Relaxed structures: In0.6875Ga0.3125As/In0.25Al0.75As0.8125Sb0.1875 on InP(001)

Each layer is strained to the substrate's lattice, and an alloy is one quasirandom cell.

A superlattice of the two layers (Al17As43Ga6In25Sb5), relaxed in r2SCAN:
96
Lattice="8.3226 0 0 0 8.3226 0 0 0 35.54" pbc="T T T"
In 4.19 4.191 0.659
In 8.317 4.287 0.699
Ga 4.16 8.294 0.721
In 0.034 8.23 0.812
As 2.104 4.182 2.214
As 6.24 4.187 2.242
As 2.229 8.301 2.238
As 6.125 8.295 2.203
In 2.124 2.098 3.781
In 6.21 2.08 3.771
In 2.156 6.223 3.82
In 6.186 6.242 3.801
As 0.002 2.074 5.297
As 8.317 6.248 5.273
As 4.169 2.191 5.42
As 4.187 6.139 5.445
In 8.298 8.306 6.845
In 4.182 0.002 6.863
Ga 4.183 4.17 6.89
In 8.298 4.177 6.853
As 2.176 4.253 8.3
As 6.245 0.005 8.449
As 6.143 4.155 8.387
As 2.073 8.23 8.364
In 2.103 2.09 9.772
Ga 6.205 2.085 9.78
Ga 2.112 6.236 9.76
Ga 6.214 6.236 9.766
As 0.001 6.207 11.074
As 8.217 2.111 11.157
As 4.164 6.318 11.167
As 4.252 1.996 11.251
Ga 4.189 8.301 12.64
In 8.292 8.302 12.646
In 4.171 4.177 12.688
In 8.303 4.178 12.723
As 2.188 0.002 14.056
As 6.129 8.31 14.134
As 2.094 4.15 14.246
As 6.218 4.156 14.271
In 2.139 2.008 15.734
In 2.127 6.304 15.708
In 6.186 6.27 15.749
In 6.17 2.037 15.776
As 0.01 2.023 17.233
As 0.002 6.29 17.204
As 4.133 2.035 17.446
As 4.148 6.274 17.366
In 0.065 4.17 18.707
Al 4.075 4.193 18.671
Al 4.166 8.271 18.805
In 8.283 8.303 18.846
As 2.201 4.282 20.209
As 2.184 8.19 20.219
Sb 6.12 4.166 20.287
As 6.106 8.279 20.347
In 2.215 2.066 21.606
Al 6.074 1.979 21.735
Al 2.135 6.247 21.702
Al 6.196 6.303 21.823
Sb 8.265 2.141 23.133
As 0.042 6.192 23.06
As 4.125 6.271 23.201
As 4.203 2.043 23.294
Al 4.08 4.179 24.543
Al 0.107 4.286 24.603
In 0.011 8.228 24.719
Al 4.149 8.298 24.651
As 2.117 4.18 26.039
Sb 6.229 4.186 26.045
As 2.207 8.312 26.132
As 6.116 8.305 26.139
Al 2.122 2.084 27.434
Al 2.137 6.243 27.447
Al 6.194 2.007 27.533
Al 6.187 6.321 27.548
As 0.028 2.059 28.743
As 0.022 6.269 28.722
As 4.122 2.072 28.932
As 4.136 6.254 28.904
Al 4.088 4.193 30.248
In 0.059 4.176 30.284
In 0.011 8.314 30.341
Al 4.139 8.292 30.306
As 2.205 4.291 31.783
As 2.196 8.215 31.762
As 6.119 8.292 31.785
Sb 6.123 4.169 31.88
In 2.231 2.076 33.178
Al 6.09 1.927 33.251
Al 2.141 6.278 33.254
Al 6.208 6.373 33.329
As 0.032 6.301 34.571
Sb 8.258 2.056 34.669
As 4.155 6.366 34.716
As 4.243 1.959 34.824
